Relaxed structures from a DFT study of C on O's site next to Sr on Hf's site in HfO2 (P21/c); at a 3-fold site of O

They can include metastable forms, forms that only their symmetry keeps from distorting, and reference structures, such as a clean host or a free molecule. Many lattices were held, and may come from another functional. Learned potentials proposed many of the starting structures, and made any amorphous part.

A supercell with the defect (1 C, 31 Hf, 63 O and 1 Sr atoms, charge -2), relaxed in r2SCAN:
96
Lattice="1.7293 0 -10.4475 9.3624 0 5.2101 -5.1136 -10.3633 0.0068" pbc="T T T"
C -2.333 -8.496 -9.735
Hf 0.371 -2.388 -9.346
Hf -2.52 -10.317 -8.754
O 4.429 -0.784 -8.68
O -0.793 -5.797 -8.643
O 1.024 -3.833 -7.935
O 1.211 -9.176 -7.772
O 1.455 -1.389 -7.66
O 1.595 -6.463 -7.632
O -1.697 -9.502 -7.005
O 3.326 -4.309 -7.017
Hf -0.049 -5.393 -6.773
Hf 5.056 -5.338 -6.79
Hf 5.167 -0.203 -6.709
Hf 2.253 -7.97 -6.293
Hf 2.177 -2.828 -6.285
Hf 7.305 -2.812 -6.337
O -1.173 -6.964 -6.098
O 3.985 -6.929 -6.065
O 3.894 -1.711 -6.064
O 5.785 -9.101 -5.363
O 5.682 -3.792 -5.387
O 0.632 -9.076 -5.285
O 0.614 -3.934 -5.317
O 6.181 -6.189 -5.234
O 1.122 -6.443 -5.099
O 1.093 -1.255 -5.093
O 6.237 -1.199 -5.12
O -2.207 -8.607 -4.407
O 3.005 -8.634 -4.411
O 2.92 -3.433 -4.389
O 7.974 -3.357 -4.403
Hf 4.857 -7.565 -4.172
Hf -0.453 -7.545 -4.154
Hf 4.664 -2.354 -4.161
Hf -0.45 -2.405 -4.131
Hf -3.355 -10.15 -3.708
Hf 1.785 -10.085 -3.69
Hf 1.787 -5.002 -3.7
Hf 6.848 -4.91 -3.705
O -1.591 -5.968 -3.528
O 3.537 -6.035 -3.458
O 3.493 -0.837 -3.464
O 8.59 -0.848 -3.427
O 0.163 -9.009 -2.721
O 0.198 -3.856 -2.712
O 5.26 -3.813 -2.721
O 5.211 -9.083 -2.626
O 0.683 -6.526 -2.543
O 5.822 -6.499 -2.517
O 0.705 -1.36 -2.494
O 5.794 -1.326 -2.513
O -2.618 -9.538 -1.799
O 2.455 -9.51 -1.776
O 2.484 -4.359 -1.781
O 7.551 -4.309 -1.723
Hf 4.223 -5.421 -1.558
Hf -0.877 -5.414 -1.537
Hf 4.232 -0.24 -1.541
Hf 9.283 -0.201 -1.5
Hf 1.259 -7.975 -1.062
Hf 6.423 -7.999 -1.122
O -2.068 -6.942 -1.073
Hf 1.317 -2.841 -1.066
Hf 6.406 -2.793 -1.078
O 3.059 -6.942 -0.85
O 3.054 -1.767 -0.833
O 8.139 -1.743 -0.801
O -0.148 -9.25 -0.142
O 4.865 -9.113 -0.098
O 4.847 -3.951 -0.112
O -0.299 -3.922 -0.102
O 0.303 -6.391 0.013
O 5.377 -6.446 0.054
O 0.239 -1.287 0.135
O 5.35 -1.314 0.131
O 2.064 -8.629 0.82
O 2.021 -3.442 0.84
O 7.147 -3.406 0.842
Hf 3.762 -7.538 1.043
Hf 3.78 -2.4 1.079
Sr -1.606 -7.778 1.151
Hf 0.919 -10.161 1.539
Hf 0.802 -5.036 1.515
Hf 6.01 -4.962 1.485
O 2.574 -6.029 1.758
O 7.763 -0.877 1.796
O 4.435 -9.034 2.439
O 4.426 -3.845 2.475
O 4.871 -6.455 2.602
O 4.947 -1.383 2.719
O 1.768 -9.474 3.426
O 6.728 -4.331 3.413
Hf 8.505 -0.254 3.671
Hf 5.606 -7.912 3.912
O 7.309 -1.732 4.391

A supercell with the defect (1 C, 31 Hf, 63 O and 1 Sr atoms, charge -2), relaxed in HSE06:
96
Lattice="1.7293 0 -10.4475 9.3624 0 5.2101 -5.1136 -10.3633 0.0068" pbc="T T T"
C -2.369 -8.575 -9.797
Hf -2.499 -10.337 -8.706
O -0.81 -5.822 -8.616
O 4.433 -0.815 -8.646
O 1.034 -3.839 -7.944
O 1.216 -9.182 -7.777
O 1.44 -1.398 -7.65
O 1.586 -6.46 -7.626
O -1.654 -9.458 -7.034
O 3.343 -4.288 -7.037
Hf -0.05 -5.393 -6.774
Hf 5.053 -5.343 -6.781
Hf 5.184 -0.206 -6.702
Hf 2.258 -7.968 -6.293
Hf 2.183 -2.836 -6.283
Hf 7.315 -2.816 -6.338
O -1.185 -6.938 -6.071
O 3.955 -6.892 -6.038
O 3.878 -1.684 -6.042
O 5.751 -9.034 -5.44
O 5.694 -3.786 -5.397
O 0.649 -9.073 -5.288
O 0.625 -3.931 -5.323
O 6.164 -6.192 -5.209
O 1.114 -6.444 -5.088
O 1.082 -1.26 -5.084
O 6.228 -1.199 -5.108
O 3.019 -8.655 -4.43
O -2.186 -8.636 -4.434
O 2.936 -3.457 -4.41
O 7.992 -3.381 -4.422
Hf 4.858 -7.571 -4.176
Hf -0.452 -7.545 -4.154
Hf 4.662 -2.356 -4.162
Hf -0.454 -2.405 -4.127
Hf 9.732 -2.384 -4.137
Hf -3.346 -10.155 -3.716
Hf 1.792 -10.083 -3.688
Hf 1.792 -5.003 -3.696
Hf 6.855 -4.91 -3.701
O -1.608 -5.997 -3.5
O 3.525 -6.053 -3.434
O 3.483 -0.867 -3.441
O 8.575 -0.867 -3.405
O 0.176 -9.011 -2.726
O 0.21 -3.859 -2.718
O 5.27 -3.819 -2.728
O 5.23 -9.099 -2.626
O 0.673 -6.524 -2.536
O 5.817 -6.508 -2.511
O 0.694 -1.357 -2.482
O 5.785 -1.328 -2.503
O -2.591 -9.515 -1.833
O 2.466 -9.491 -1.791
O 2.495 -4.338 -1.794
O 7.567 -4.282 -1.743
Hf 4.219 -5.425 -1.561
Hf -0.879 -5.417 -1.532
Hf 4.233 -0.245 -1.54
Hf 9.275 -0.201 -1.498
Hf 1.258 -7.974 -1.058
Hf 6.428 -7.997 -1.117
Hf 1.322 -2.838 -1.063
Hf 6.411 -2.795 -1.075
O -2.087 -6.911 -1.037
O 3.049 -6.927 -0.832
O 3.043 -1.747 -0.809
O 8.124 -1.721 -0.775
O -0.145 -9.25 -0.145
O 4.88 -9.113 -0.11
O 4.859 -3.953 -0.118
O -0.287 -3.912 -0.109
O 0.3 -6.39 0.016
O 5.369 -6.452 0.061
O 5.343 -1.318 0.14
O 0.221 -1.26 0.151
O 2.076 -8.648 0.799
O 2.031 -3.455 0.823
O 7.16 -3.431 0.825
Hf 3.758 -7.539 1.041
Hf 3.784 -2.407 1.08
Sr -1.639 -7.796 1.156
Hf 0.923 -10.159 1.539
Hf 0.807 -5.04 1.516
Hf 6.013 -4.965 1.489
O 2.564 -6.05 1.779
O 7.749 -0.897 1.816
O 4.456 -9.041 2.412
O 4.438 -3.851 2.468
O 4.858 -6.454 2.61
O 4.948 -1.384 2.732
O 1.778 -9.449 3.398
O 6.742 -4.313 3.395
Hf 8.498 -0.25 3.67
Hf 5.62 -7.921 3.894
O 7.298 -1.71 4.411

A supercell with the defect (1 C, 31 Hf, 63 O and 1 Sr atoms, charge -2), relaxed in PBEsol:
96
Lattice="1.7293 0 -10.4475 9.3624 0 5.2101 -5.1136 -10.3633 0.0068" pbc="T T T"
C -2.338 -8.491 -9.734
Hf 0.374 -2.383 -9.346
Hf -2.521 -10.313 -8.75
O 4.426 -0.788 -8.673
O -0.793 -5.802 -8.638
O 1.025 -3.832 -7.934
O 1.21 -9.172 -7.773
O 1.451 -1.391 -7.661
O 1.596 -6.464 -7.633
O -1.693 -9.502 -7.005
O 3.328 -4.309 -7.02
Hf -0.046 -5.397 -6.771
Hf 5.057 -5.342 -6.791
Hf 5.171 -0.208 -6.708
Hf 2.25 -7.974 -6.294
Hf 2.177 -2.832 -6.285
Hf 7.304 -2.817 -6.338
O -1.176 -6.963 -6.094
O 3.983 -6.929 -6.063
O 3.893 -1.71 -6.06
O 5.8 -9.101 -5.354
O 5.684 -3.795 -5.385
O 0.633 -9.077 -5.285
O 0.616 -3.934 -5.315
O 6.182 -6.191 -5.235
O 1.121 -6.442 -5.101
O 1.092 -1.254 -5.095
O 6.239 -1.2 -5.12
O -2.204 -8.609 -4.411
O 3.008 -8.635 -4.413
O 2.924 -3.434 -4.391
O 7.979 -3.361 -4.407
Hf 4.857 -7.559 -4.171
Hf -0.452 -7.542 -4.153
Hf 4.668 -2.349 -4.16
Hf -0.446 -2.401 -4.13
Hf -3.357 -10.145 -3.709
Hf 1.784 -10.08 -3.691
Hf 1.787 -4.997 -3.7
Hf 6.848 -4.907 -3.704
O -1.594 -5.971 -3.523
O 3.537 -6.036 -3.456
O 3.49 -0.839 -3.461
O 8.587 -0.849 -3.425
O 0.163 -9.009 -2.719
O 0.199 -3.857 -2.711
O 5.26 -3.812 -2.718
O 5.21 -9.083 -2.627
O 0.683 -6.526 -2.545
O 5.824 -6.498 -2.517
O 0.705 -1.362 -2.496
O 5.793 -1.326 -2.514
O -2.617 -9.536 -1.802
O 2.457 -9.508 -1.778
O 2.487 -4.357 -1.784
O 7.555 -4.307 -1.726
Hf 4.225 -5.425 -1.557
Hf -0.874 -5.419 -1.537
Hf 4.233 -0.245 -1.54
Hf 9.284 -0.206 -1.499
Hf 1.256 -7.98 -1.064
Hf 6.421 -8.003 -1.125
O -2.074 -6.94 -1.068
Hf 1.315 -2.846 -1.066
Hf 6.403 -2.797 -1.079
O 3.055 -6.942 -0.849
O 3.05 -1.765 -0.829
O 8.135 -1.741 -0.797
O -0.15 -9.248 -0.139
O 4.867 -9.112 -0.099
O 4.847 -3.951 -0.11
O -0.298 -3.923 -0.101
O 0.301 -6.394 0.013
O 5.376 -6.446 0.052
O 0.241 -1.286 0.134
O 5.349 -1.311 0.13
O 2.067 -8.632 0.816
O 2.025 -3.447 0.837
O 7.151 -3.408 0.838
Hf 3.763 -7.534 1.041
Sr -1.608 -7.775 1.148
Hf 3.781 -2.396 1.08
Hf 0.918 -10.157 1.539
Hf 0.798 -5.033 1.514
Hf 6.008 -4.958 1.485
O 2.571 -6.032 1.759
O 7.76 -0.88 1.802
O 4.43 -9.035 2.439
O 4.428 -3.844 2.476
O 4.87 -6.453 2.601
O 4.947 -1.382 2.717
O 1.771 -9.47 3.424
O 6.732 -4.33 3.409
Hf 8.507 -0.258 3.672
Hf 5.603 -7.913 3.91
O 7.307 -1.731 4.393

A supercell with the defect (1 C, 31 Hf, 63 O and 1 Sr atoms, charge -2), relaxed in RPBE:
96
Lattice="1.7293 0 -10.4475 9.3624 0 5.2101 -5.1136 -10.3633 0.0068" pbc="T T T"
C -2.333 -8.446 -9.689
Hf 0.373 -2.387 -9.347
Hf -2.518 -10.31 -8.778
O -0.76 -5.763 -8.687
O 1.009 -3.822 -7.92
O 1.198 -9.154 -7.767
O 1.472 -1.385 -7.673
O 1.603 -6.474 -7.647
O -1.734 -9.551 -6.964
O 3.294 -4.356 -6.97
Hf -0.048 -5.397 -6.773
Hf 5.057 -5.333 -6.798
Hf 5.164 -0.197 -6.712
Hf 2.251 -7.967 -6.291
Hf 2.173 -2.823 -6.284
Hf 7.298 -2.811 -6.335
O -1.149 -7.008 -6.141
O 4.027 -6.978 -6.11
O 3.921 -1.751 -6.111
O 5.666 -3.803 -5.374
O 0.615 -9.08 -5.276
O 5.807 -9.136 -5.316
O 6.218 -6.186 -5.263
O 0.6 -3.942 -5.307
O 1.134 -6.439 -5.111
O 1.107 -1.247 -5.104
O 6.253 -1.195 -5.131
O -2.238 -8.561 -4.369
O 2.985 -8.595 -4.377
O 7.944 -3.313 -4.364
O 2.893 -3.386 -4.348
Hf 4.858 -7.56 -4.172
Hf -0.457 -7.544 -4.152
Hf 4.666 -2.349 -4.16
Hf -0.447 -2.406 -4.133
Hf -3.361 -10.145 -3.701
Hf 1.782 -10.082 -3.688
Hf 1.783 -4.998 -3.701
Hf 6.848 -4.913 -3.708
O -1.565 -5.921 -3.57
O 3.56 -5.995 -3.499
O 3.519 -0.786 -3.506
O 8.616 -0.808 -3.465
O 0.145 -9.002 -2.71
O 0.18 -3.852 -2.7
O 5.246 -3.805 -2.712
O 5.188 -9.067 -2.621
O 0.697 -6.527 -2.551
O 5.835 -6.494 -2.527
O 0.722 -1.367 -2.509
O 5.807 -1.327 -2.525
O -2.657 -9.58 -1.75
O 2.427 -9.548 -1.738
O 2.458 -4.395 -1.747
O 7.521 -4.363 -1.684
Hf 4.225 -5.417 -1.558
Hf -0.879 -5.416 -1.536
Hf 4.231 -0.233 -1.539
Hf 9.287 -0.201 -1.501
Hf 1.25 -7.973 -1.058
Hf 6.417 -8.001 -1.129
O -2.033 -6.998 -1.12
Hf 1.311 -2.842 -1.065
Hf 6.403 -2.793 -1.083
O 3.076 -6.976 -0.886
O 3.075 -1.806 -0.873
O 8.169 -1.79 -0.847
O -0.17 -9.241 -0.128
O 4.848 -9.114 -0.085
O -0.315 -3.932 -0.09
O 4.828 -3.95 -0.103
O 0.3 -6.394 0.015
O 5.389 -6.437 0.041
O 0.253 -1.293 0.119
O 5.362 -1.302 0.116
O 2.036 -8.589 0.86
O 1.993 -3.397 0.885
O 7.118 -3.359 0.88
Hf 3.763 -7.535 1.04
Hf 3.777 -2.391 1.075
Sr -1.622 -7.782 1.153
Hf 0.911 -10.157 1.54
Hf 0.791 -5.037 1.517
Hf 6.008 -4.959 1.482
O 2.595 -5.983 1.715
O 2.735 -0.71 1.705
O 7.791 -0.833 1.755
O 4.409 -9.024 2.462
O 4.412 -3.834 2.483
O 4.885 -6.457 2.588
O 4.955 -1.38 2.706
O 6.701 -4.372 3.45
O 1.741 -9.517 3.472
Hf 8.511 -0.256 3.668
Hf 5.595 -7.905 3.927
O 7.332 -1.775 4.351
